Relaxed structures: I-42d CuInTe2(001) on Pm-3m SrTiO3(100)

2 cells of CuInTe2(001) on 5 of SrTiO3(100), with [110] along [012]; the film is strained by −0.6% and −0.6% in the plane and +0.9% along its normal. The learned potential PET-MAD placed the film on the substrate, for up to three pairs of terminations. DFT then relaxed up to 6 Å on each side of the interface, with the rest of the substrate held and the rest of the film rigid, and the same atoms of each slab alone.

The interface (16 Cu, 16 In, 75 O, 25 Sr, 32 Te and 25 Ti atoms), relaxed in r2SCAN+rVV10:
189
Lattice="3.902 7.804 0 -7.804 3.902 0 0 0 60.48" pbc="T T F"
O -3.856 1.98 7.31
O 0.046 1.979 7.31
O -5.815 3.937 7.304
O -1.913 3.937 7.304
O -3.856 5.881 7.31
O 0.046 5.881 7.31
O -5.815 7.839 7.304
O -1.913 7.839 7.304
O 1.989 7.839 7.304
O -3.856 9.783 7.31
Ti -2.012 1.904 7.398
Ti -5.914 5.806 7.398
Ti -2.012 5.806 7.398
Ti 1.89 5.806 7.398
Ti -2.012 9.708 7.398
Sr -3.937 3.886 9.138
Sr -0.035 3.886 9.138
Sr -3.937 7.787 9.138
Sr -0.035 7.787 9.138
Sr 3.867 7.787 9.138
O -1.932 1.957 9.238
O -5.834 5.859 9.238
O -1.932 5.859 9.238
O 1.97 5.859 9.238
O -1.932 9.761 9.238
Ti -1.994 1.948 11.206
O -3.88 1.952 11.188
O 0.022 1.952 11.188
O -5.825 3.902 11.189
O -1.923 3.902 11.189
Ti -5.896 5.85 11.206
Ti -1.994 5.85 11.206
Ti 1.908 5.85 11.206
O -3.88 5.854 11.188
O 0.022 5.854 11.188
O -5.825 7.804 11.189
O -1.923 7.804 11.189
O 1.979 7.804 11.189
O -3.88 9.756 11.188
Ti -1.994 9.752 11.206
Sr 0 0 13.128
O -1.951 1.951 13.128
Sr -3.902 3.902 13.128
Sr 0 3.902 13.128
O -5.853 5.853 13.128
O -1.951 5.853 13.128
O 1.951 5.853 13.128
Sr -3.902 7.804 13.128
Sr 0 7.804 13.128
O -1.951 9.755 13.128
O -3.902 1.951 15.079
Ti -1.951 1.951 15.079
O 0 1.951 15.079
O -5.853 3.902 15.079
O -1.951 3.902 15.079
O 1.951 3.902 15.079
Ti -5.853 5.853 15.079
O -3.902 5.853 15.079
Ti -1.951 5.853 15.079
O 0 5.853 15.079
Ti 1.951 5.853 15.079
O -1.951 7.804 15.079
O 1.951 7.804 15.079
O -3.902 9.755 15.079
Ti -1.951 9.755 15.079
Sr 0 0 17.03
O -1.951 1.951 17.03
Sr -3.902 3.902 17.03
Sr 0 3.902 17.03
O -5.853 5.853 17.03
O -1.951 5.853 17.03
O 1.951 5.853 17.03
Sr -3.902 7.804 17.03
Sr 0 7.804 17.03
O -1.951 9.755 17.03
O -3.902 1.951 18.981
Ti -1.951 1.951 18.981
O 0 1.951 18.981
O -5.853 3.902 18.981
O -1.951 3.902 18.981
O 1.951 3.902 18.981
Ti -5.853 5.853 18.981
O -3.902 5.853 18.981
Ti -1.951 5.853 18.981
O 0 5.853 18.981
Ti 1.951 5.853 18.981
O -1.951 7.804 18.981
O 1.951 7.804 18.981
O -3.902 9.755 18.981
Ti -1.951 9.755 18.981
Sr -0.029 0.019 20.893
O -1.981 1.956 20.914
Sr -3.868 3.919 20.89
Sr -0.008 3.913 20.893
O -5.84 5.848 20.934
O 1.957 5.833 20.914
O -1.958 5.869 20.917
Sr -3.917 7.792 20.89
Sr 0.026 7.781 20.889
O -1.928 9.746 20.953
O 1.95 7.811 22.838
Ti -1.944 9.761 22.84
Ti -1.941 1.954 22.947
O 0.01 1.954 22.851
O -5.847 3.88 22.899
O -1.967 3.903 22.858
O 0.002 5.846 22.865
Ti -5.854 5.862 22.913
O -3.904 5.866 22.885
Ti -1.946 5.863 22.934
Ti 1.961 5.863 22.944
O -5.851 7.796 22.941
O -1.939 7.815 22.915
O -3.892 9.747 22.869
O -0.021 9.754 22.981
Sr 0.006 0.01 24.686
Sr -3.874 3.949 24.675
Sr -0.048 3.925 24.66
Sr -3.881 7.819 24.678
Sr 0.049 7.771 24.672
O -1.874 1.948 24.807
O -5.851 5.745 24.838
O -1.945 5.82 24.818
O 1.952 5.941 24.808
O -2.122 9.736 24.934
Te -1.4 9.683 27.084
Te -5.988 6.841 27.265
Cu -1.302 8.163 29.213
Cu 0.781 2.103 29.386
In -3.899 2.651 29.412
In 1.962 4.683 29.374
Te 0.358 6.71 30.579
Te -1.359 2.403 30.689
Te -3.383 8.264 30.736
Te -5.371 4.688 30.789
Cu 1.397 8.454 32.23
In -0.594 4.615 32.265
Cu -4.448 6.537 32.3
In -2.555 10.434 32.31
Te 1.562 3.631 33.841
Te -2.742 5.455 33.843
Te 3.111 7.406 33.843
Te -0.388 9.484 33.841
In 0.384 1.618 35.407
Cu -3.518 3.568 35.406
Cu 2.335 5.519 35.406
In -1.567 7.471 35.407
Te -1.629 2.799 36.973
Te -5.401 4.349 36.972
Te 0.452 6.3 36.972
Te -3.58 8.652 36.973
Cu -0.586 4.549 38.537
In -4.49 6.501 38.538
In 1.363 8.452 38.538
Cu -2.537 10.402 38.537
Te 1.16 3.504 40.104
Te -2.34 5.582 40.102
Te 3.514 7.533 40.102
Te -0.792 9.357 40.104
Cu 0.384 1.617 41.667
In -3.518 3.569 41.668
In 2.335 5.52 41.668
Cu -1.567 7.47 41.667
Te -1.499 2.398 43.233
Te -5.531 4.75 43.234
Te 0.322 6.701 43.234
Te -3.45 8.251 43.233
In -0.588 4.55 44.799
Cu -4.488 6.5 44.798
Cu 1.365 8.451 44.798
In -2.539 10.403 44.799
Te 1.562 3.631 46.362
Te -2.742 5.455 46.364
Te 3.111 7.406 46.364
Te -0.388 9.484 46.362
In 0.372 1.655 47.907
Cu -3.525 3.549 47.947
Cu 2.328 5.5 47.947
In -1.579 7.508 47.907
Te -1.635 2.777 49.534
Te -5.466 4.316 49.489
Te 0.387 6.267 49.489
Te -3.586 8.63 49.534
In -3.872 6.179 50.871
In 1.98 8.13 50.871
Cu -1.212 4.921 50.962
Cu -3.163 10.774 50.962
Te -2.569 5.29 52.996
Te 3.284 7.241 52.996

The strained slab of I-42d CuInTe2(001) alone (16 Cu, 16 In and 32 Te atoms), relaxed in r2SCAN+rVV10:
64
Lattice="3.902 7.804 0 -7.804 3.902 0 0 0 40.32" pbc="T T F"
Te 1.502 3.387 7.279
Te -0.45 9.24 7.279
Cu 0.659 2.288 9.333
Cu -1.293 8.141 9.333
In -3.807 2.977 9.351
In 2.046 4.928 9.351
Te -5.517 4.747 10.73
Te 0.336 6.698 10.73
Te -1.427 2.414 10.781
Te -3.378 8.267 10.781
Cu -4.466 6.49 12.317
Cu 1.387 8.441 12.317
In -0.59 4.591 12.352
In -2.541 10.444 12.352
Te 1.562 3.626 13.898
Te -2.743 5.45 13.9
Te 3.11 7.401 13.9
Te -0.389 9.479 13.898
In 0.383 1.614 15.464
Cu -3.518 3.563 15.464
Cu 2.335 5.514 15.464
In -1.568 7.467 15.464
Te -1.629 2.794 17.03
Te -5.402 4.344 17.03
Te 0.451 6.295 17.03
Te -3.581 8.647 17.03
Cu -0.587 4.545 18.594
In -4.49 6.496 18.595
In 1.363 8.447 18.595
Cu -2.538 10.397 18.594
Te 1.159 3.499 20.161
Te -2.34 5.577 20.159
Te 3.513 7.528 20.159
Te -0.792 9.352 20.161
Cu 0.384 1.612 21.724
In -3.519 3.565 21.725
In 2.334 5.516 21.725
Cu -1.567 7.465 21.724
Te -1.5 2.393 23.29
Te -5.532 4.745 23.291
Te 0.321 6.696 23.291
Te -3.451 8.246 23.29
In -0.588 4.545 24.856
Cu -4.489 6.495 24.855
Cu 1.364 8.446 24.855
In -2.539 10.398 24.856
Te 1.562 3.626 26.419
Te -2.743 5.45 26.421
Te 3.11 7.401 26.421
Te -0.389 9.479 26.419
In 0.371 1.65 27.964
Cu -3.526 3.544 28.004
Cu 2.327 5.495 28.004
In -1.58 7.503 27.964
Te -5.467 4.311 29.546
Te 0.386 6.262 29.546
Te -1.636 2.772 29.592
Te -3.587 8.625 29.592
In -3.873 6.174 30.928
In 1.98 8.125 30.928
Cu -1.213 4.917 31.019
Cu -3.164 10.77 31.019
Te -2.569 5.285 33.054
Te 3.284 7.236 33.054

The interface (16 Cu, 16 In, 75 O, 25 Sr, 32 Te and 25 Ti atoms), relaxed in r2SCAN+rVV10:
189
Lattice="3.902 7.804 0 -7.804 3.902 0 0 0 60.48" pbc="T T F"
O -1.954 1.948 7.297
O -5.856 5.85 7.297
O -1.954 5.85 7.297
O 1.948 5.85 7.297
O -1.954 9.752 7.297
Sr -7.8 3.904 7.506
Sr -3.898 3.904 7.506
Sr 0.004 3.904 7.506
Sr -3.898 7.806 7.506
Sr 0.004 7.806 7.506
O -0.001 1.949 9.243
Ti -1.95 1.952 9.198
O -5.854 3.9 9.242
O -1.952 3.9 9.242
O 1.95 3.9 9.242
Ti -5.852 5.854 9.198
O -3.903 5.851 9.243
Ti -1.95 5.854 9.198
O -0.001 5.851 9.243
Ti 1.952 5.854 9.198
O -1.952 7.802 9.242
O 1.95 7.802 9.242
O -3.903 9.753 9.243
Ti -1.95 9.756 9.198
O -0.001 9.753 9.243
O -1.952 1.949 11.209
O -5.854 5.851 11.209
O -1.952 5.851 11.209
O 1.95 5.851 11.209
O -1.952 9.753 11.209
Sr -7.802 3.903 11.251
Sr -3.9 3.903 11.251
Sr 0.002 3.903 11.251
Sr -3.9 7.805 11.251
Sr 0.002 7.805 11.251
O -3.902 1.951 13.144
Ti -1.951 1.951 13.144
O 0 1.951 13.144
O -5.853 3.902 13.144
O -1.951 3.902 13.144
O 1.951 3.902 13.144
Ti -5.853 5.853 13.144
O -3.902 5.853 13.144
Ti -1.951 5.853 13.144
O 0 5.853 13.144
Ti 1.951 5.853 13.144
O -1.951 7.804 13.144
O 1.951 7.804 13.144
O -3.902 9.755 13.144
Ti -1.951 9.755 13.144
Sr 0 0 15.095
O -1.951 1.951 15.095
Sr -3.902 3.902 15.095
Sr 0 3.902 15.095
O -5.853 5.853 15.095
O -1.951 5.853 15.095
O 1.951 5.853 15.095
Sr -3.902 7.804 15.095
Sr 0 7.804 15.095
O -1.951 9.755 15.095
O -3.902 1.951 17.046
Ti -1.951 1.951 17.046
O 0 1.951 17.046
O -5.853 3.902 17.046
O -1.951 3.902 17.046
O 1.951 3.902 17.046
Ti -5.853 5.853 17.046
O -3.902 5.853 17.046
Ti -1.951 5.853 17.046
O 0 5.853 17.046
Ti 1.951 5.853 17.046
O -1.951 7.804 17.046
O 1.951 7.804 17.046
O -3.902 9.755 17.046
Ti -1.951 9.755 17.046
Sr 0 0 18.997
O -1.951 1.951 18.997
Sr -3.902 3.902 18.997
Sr 0 3.902 18.997
O -5.853 5.853 18.997
O -1.951 5.853 18.997
O 1.951 5.853 18.997
Sr -3.902 7.804 18.997
Sr 0 7.804 18.997
O -1.951 9.755 18.997
O 0.004 1.934 20.929
Ti -1.974 1.985 20.918
O -5.839 3.887 20.947
O -1.939 3.893 20.913
O 0.017 5.84 20.933
Ti -5.881 5.883 20.945
Ti -1.974 5.878 20.921
Ti 1.93 5.878 20.93
O -5.841 7.791 20.927
O -1.939 7.789 20.927
O -3.889 9.742 20.927
O 0.01 9.739 20.936
Ti -1.976 9.778 20.918
O -3.892 5.838 20.956
O 1.963 7.793 20.964
O -1.94 1.993 22.891
O -1.903 5.824 22.88
O 1.98 5.796 22.897
O -5.877 5.851 22.902
O -1.946 9.713 22.887
Sr -0.004 0.037 22.985
Sr -3.944 3.94 22.98
Sr -0.009 3.938 22.996
Sr -3.937 7.812 22.995
Sr -0.013 7.816 22.981
Ti -2.01 2.027 24.722
O -3.854 5.826 24.731
Ti -2.008 5.902 24.72
O 1.992 7.779 24.725
Ti -1.992 9.784 24.72
O 0.019 1.917 24.842
O -5.821 3.83 24.774
O -1.923 3.873 24.847
O 0.044 5.828 24.796
Ti -5.943 5.937 24.797
Ti 1.948 5.929 24.753
O -5.831 7.758 24.849
O -1.925 7.761 24.803
O -3.875 9.714 24.838
O 0.034 9.712 24.831
Te 0.417 6.864 27.433
Te -4.889 4.789 27.469
Cu -5.986 3.823 29.489
Cu -0.115 5.693 29.56
In -4.559 6.415 29.559
In 1.184 8.289 29.563
Te -4.355 2.362 30.91
Te 1.539 4.296 30.915
Te 3.632 7.835 30.923
Te -2.2 5.867 31.009
In 0.571 2.191 32.522
Cu -3.309 4.09 32.509
Cu 2.567 6.069 32.492
In -1.372 8.07 32.537
Te -1.576 3.06 34.079
Te -5.075 5.138 34.077
Te 0.778 7.089 34.077
Te -3.527 8.913 34.079
In -0.401 5.076 35.644
Cu -4.302 7.026 35.643
Cu 1.551 8.976 35.643
In -2.352 10.929 35.644
Te -0.463 0.404 37.21
Te 1.618 3.905 37.209
Te -2.414 6.257 37.21
Te -0.333 9.758 37.209
Cu 0.58 2.154 38.773
In -3.323 4.106 38.774
In 2.53 6.057 38.774
Cu -1.371 8.007 38.773
Te -1.173 3.187 40.338
Te -5.478 5.011 40.34
Te 0.375 6.962 40.34
Te -3.124 9.04 40.338
Cu -0.4 5.075 41.903
In -4.303 7.027 41.904
In 1.55 8.978 41.904
Cu -2.351 10.928 41.903
Te -4.365 2.355 43.47
Te 1.488 4.306 43.47
Te -2.284 5.856 43.469
Te 3.569 7.807 43.469
In 0.579 2.155 45.035
Cu -3.322 4.105 45.034
Cu 2.531 6.056 45.034
In -1.372 8.008 45.035
Te -1.576 3.06 46.6
Te -5.075 5.138 46.598
Te 0.778 7.089 46.598
Te -3.527 8.913 46.6
In -6.266 3.162 48.143
In -0.413 5.113 48.143
Cu -4.31 7.007 48.183
Cu 1.543 8.958 48.183
Te 1.553 3.872 49.725
Te -0.398 9.725 49.725
Te -0.469 0.382 49.771
Te -2.42 6.235 49.771
In -2.706 3.784 51.107
In -4.657 9.637 51.107
Cu -0.046 2.526 51.198
Cu -1.997 8.379 51.198
Te -1.403 2.895 53.233
Te -3.353 8.748 53.233
